Relaxed structures: Pnnm InS(100) on P-3m1 CaI2(0001)

2 cells of InS(100) on 5 of CaI2(0001), with [001] along [1-100]; the film is strained by +4.5% and −2.1% in the plane and −2.9% along its normal. The learned potential PET-MAD placed the film on the substrate, for up to three pairs of terminations. DFT then relaxed up to 6 Å on each side of the interface, with the rest of the substrate held and the rest of the film rigid, and the same atoms of each slab alone.

The interface (15 Ca, 30 I, 40 In and 40 S atoms), relaxed in r2SCAN+rVV10:
125
Lattice="0 7.7468 0 -11.1816 -3.8734 0 0 0 60.48" pbc="T T F"
I -8.947 -2.585 7.795
I -6.711 1.289 7.795
I -2.238 1.289 7.795
I -4.475 5.162 7.795
I -0.002 5.162 7.795
Ca -8.949 -0.005 9.561
Ca -4.476 -0.005 9.561
Ca -6.713 3.868 9.561
Ca -2.24 3.868 9.561
Ca -0.004 7.742 9.561
I -6.71 -1.291 11.338
I -8.946 2.583 11.338
I -4.473 2.583 11.338
I -0.001 2.583 11.338
I -2.237 6.456 11.338
I -8.945 -2.582 14.803
I -6.709 1.291 14.803
I -2.236 1.291 14.803
I -4.473 5.165 14.803
I 0 5.165 14.803
Ca -8.945 0 16.582
Ca -4.473 0 16.582
Ca 0 0 16.582
Ca -6.709 3.873 16.582
Ca -2.236 3.873 16.582
I -6.709 -1.291 18.361
I -8.945 2.582 18.361
I -4.473 2.582 18.361
I 0 2.582 18.361
I -2.236 6.456 18.361
I -8.95 -2.552 21.819
I -11.174 1.283 21.797
I -6.78 1.306 21.815
I -2.259 1.292 21.753
I -4.532 5.15 21.781
Ca -4.513 0.008 23.518
Ca -0.015 0.018 23.538
Ca -2.266 3.856 23.525
Ca -8.983 0.008 23.631
Ca -6.741 3.88 23.602
I -2.263 6.457 25.201
I -4.497 2.571 25.317
I -6.709 -1.277 25.378
I -8.996 2.607 25.389
I -0.058 2.577 25.36
S -2.575 0.71 28.207
S -2.678 4.55 28.247
In -2.309 2.623 29.621
In -2.286 6.509 29.566
S -11.142 -1.233 30.617
S -11.137 2.629 30.608
In -4.607 -1.223 31.306
In -4.629 2.619 31.33
S -6.117 0.692 32.08
In -10.91 -3.178 32.173
In -10.931 0.7 32.199
S -5.928 4.578 32.357
S -2.205 0.697 32.967
S -2.213 4.575 32.971
In -8.33 0.698 33.329
In -8.292 4.572 33.325
In -2.559 2.633 34.584
In -2.56 6.511 34.589
S -7.744 -1.231 34.919
S -7.742 2.626 34.917
S -0.058 2.636 35.114
S -0.057 6.512 35.115
In -5.259 -1.233 35.514
In -5.259 2.64 35.514
In -10.849 -3.175 36.725
In -10.849 0.698 36.725
S -5.659 0.697 37.158
S -5.659 4.571 37.158
S -2.188 0.713 37.256
S -2.188 4.586 37.256
In -8.178 0.708 37.69
In -8.178 4.582 37.69
In -2.588 2.644 38.902
In -2.588 6.517 38.902
S -7.782 -1.227 39.334
S -7.782 2.647 39.334
S -0.067 2.632 39.433
S -0.067 6.505 39.433
In -5.259 -1.233 39.869
In -5.259 2.64 39.869
In -10.849 -3.175 41.08
In -10.849 0.698 41.08
S -5.659 0.697 41.513
S -5.659 4.571 41.513
S -2.188 0.713 41.611
S -2.188 4.586 41.611
In -8.178 0.708 42.045
In -8.178 4.582 42.045
In -2.588 2.644 43.257
In -2.588 6.517 43.257
S -7.782 -1.227 43.689
S -7.782 2.647 43.689
S -0.067 2.632 43.788
S -0.067 6.505 43.788
In -5.259 -1.233 44.224
In -5.259 2.64 44.224
In -10.849 -3.175 45.435
In -10.849 0.698 45.435
S -5.659 0.697 45.869
S -5.659 4.571 45.869
S -2.188 0.713 45.967
S -2.188 4.586 45.967
In -8.158 0.702 46.312
In -8.158 4.575 46.312
In -2.724 2.65 47.558
In -2.724 6.523 47.558
S -7.845 -1.235 47.955
S -7.845 2.638 47.955
S -0.34 2.654 48.51
S -0.34 6.527 48.51
In -5.349 -1.23 48.689
In -5.349 2.644 48.689
In -10.164 -3.154 49.55
In -10.164 0.719 49.55
S -5.559 0.707 50.286
S -5.559 4.58 50.286
In -7.872 0.709 51.347
In -7.872 4.582 51.347
S -8.252 -1.229 52.708
S -8.252 2.645 52.708

The strained slab of Pnnm InS(100) alone (40 In and 40 S atoms), relaxed in r2SCAN+rVV10:
80
Lattice="0 7.7468 0 -11.1816 -3.8734 0 0 0 38.4" pbc="T T F"
S -2.551 0.704 6.916
S -2.55 4.577 6.915
In -2.27 2.641 8.295
In -2.27 6.514 8.294
S -11.131 -1.233 9.389
S -11.13 2.641 9.387
In -4.533 -1.23 10.112
In -4.533 2.643 10.112
In -10.898 -3.17 10.954
In -10.898 0.704 10.954
S -5.905 0.706 11.114
S -5.899 4.58 11.125
S -2.19 0.703 11.738
S -2.19 4.576 11.737
In -8.272 0.703 12.096
In -8.271 4.577 12.096
In -2.536 2.639 13.362
In -2.536 6.511 13.362
S -7.727 -1.234 13.696
S -7.727 2.639 13.696
S -0.03 2.638 13.863
S -0.03 6.512 13.863
In -5.233 -1.233 14.262
In -5.233 2.641 14.262
In -10.823 -3.175 15.474
In -10.823 0.699 15.474
S -5.633 0.698 15.907
S -5.633 4.572 15.907
S -2.162 0.713 16.005
S -2.162 4.587 16.005
In -8.152 0.709 16.439
In -8.152 4.582 16.439
In -2.562 2.645 17.651
In -2.562 6.518 17.651
S -7.756 -1.226 18.083
S -7.756 2.648 18.083
S -0.041 2.632 18.182
S -0.041 6.506 18.182
In -5.233 -1.233 18.618
In -5.233 2.641 18.618
In -10.823 -3.175 19.829
In -10.823 0.699 19.829
S -5.633 0.698 20.262
S -5.633 4.572 20.262
S -2.162 0.713 20.36
S -2.162 4.587 20.36
In -8.152 0.709 20.794
In -8.152 4.582 20.794
In -2.562 2.645 22.006
In -2.562 6.518 22.006
S -7.756 -1.226 22.438
S -7.756 2.648 22.438
S -0.041 2.632 22.537
S -0.041 6.506 22.537
In -5.233 -1.233 22.973
In -5.233 2.641 22.973
In -10.823 -3.175 24.184
In -10.823 0.699 24.184
S -5.633 0.698 24.618
S -5.633 4.572 24.618
S -2.162 0.713 24.716
S -2.162 4.587 24.716
In -8.132 0.702 25.061
In -8.132 4.576 25.061
In -2.698 2.651 26.306
In -2.698 6.524 26.306
S -7.819 -1.234 26.704
S -7.819 2.639 26.704
S -0.314 2.654 27.259
S -0.314 6.528 27.259
In -5.322 -1.229 27.438
In -5.322 2.644 27.438
In -10.137 -3.154 28.299
In -10.137 0.72 28.299
S -5.532 0.708 29.035
S -5.532 4.581 29.035
In -7.846 0.71 30.096
In -7.846 4.583 30.096
S -8.226 -1.228 31.457
S -8.226 2.645 31.457
